Relaxed surfaces of Ti2Ge3Si (Pmma)

Miller indices refer to the conventional cell with roughly a = 3.7 Å, b = 3.7 Å, c = 14.2 Å. A slab's termination, or an adsorbate's site, needn't be the most stable one. Unless it was free, the lattice is the bulk crystal's, which may come from another functional.

A (113) slab (30 Ge, 10 Si and 20 Ti atoms), relaxed in r2SCAN:
60
Lattice="5.1267 0 0 2.5028 16.1947 0 0 0 24.0559" pbc="T T F"
Ge 0.579 1.676 7.199
Ge 4.423 9.766 7.199
Ge 1.895 4.674 7.355
Ge 5.815 7.683 7.377
Ge 3.185 12.77 7.362
Ge 4.473 15.785 7.381
Si 4.442 4.719 7.464
Si 5.772 12.809 7.46
Ti 3.255 7.141 7.561
Ti 7.033 15.238 7.564
Ti 3.17 2.224 7.777
Ti 1.891 10.324 7.781
Ge 3.191 0.379 9.585
Ge 1.89 8.475 9.585
Si 1.917 3.476 9.7
Ge 4.497 3.452 9.723
Ti 5.776 5.887 9.654
Si 3.189 11.57 9.696
Ge 5.734 11.556 9.73
Ti 4.461 13.988 9.654
Ti 0.67 1.024 9.904
Ge 3.212 6.324 9.933
Ti 4.495 9.122 9.908
Ge 7.028 14.421 9.933
Ti 3.211 4.622 11.892
Ge 4.48 7.371 11.894
Ti 7.023 12.719 11.893
Ge 3.17 15.469 11.894
Ge 1.932 2.214 12.023
Si 4.495 2.235 12.034
Ge 3.194 10.329 12.033
Si 5.759 10.309 12.022
Ge 5.773 5.173 12.162
Ti 1.916 7.921 12.164
Ge 4.46 13.269 12.162
Ti 5.733 16.019 12.163
Ti 0.631 3.421 14.148
Ge 1.914 6.219 14.123
Ge 5.728 14.317 14.123
Ti 4.457 11.519 14.152
Ge 4.52 0.987 14.326
Ge 5.756 9.092 14.333
Si 1.938 0.973 14.36
Ti 4.477 6.657 14.402
Si 3.21 9.067 14.356
Ti 3.169 14.75 14.402
Ge 3.236 4.068 14.471
Ge 1.936 12.165 14.471
Ti 3.236 2.219 16.275
Ti 1.957 10.319 16.279
Ti 1.872 5.402 16.495
Ti 5.724 13.5 16.492
Si 5.812 7.825 16.592
Si 6.985 15.929 16.596
Ge 4.438 4.86 16.679
Ge 3.231 7.869 16.701
Ge 3.156 12.953 16.675
Ge 4.445 15.968 16.694
Ge 0.703 2.777 16.857
Ge 4.548 10.867 16.857
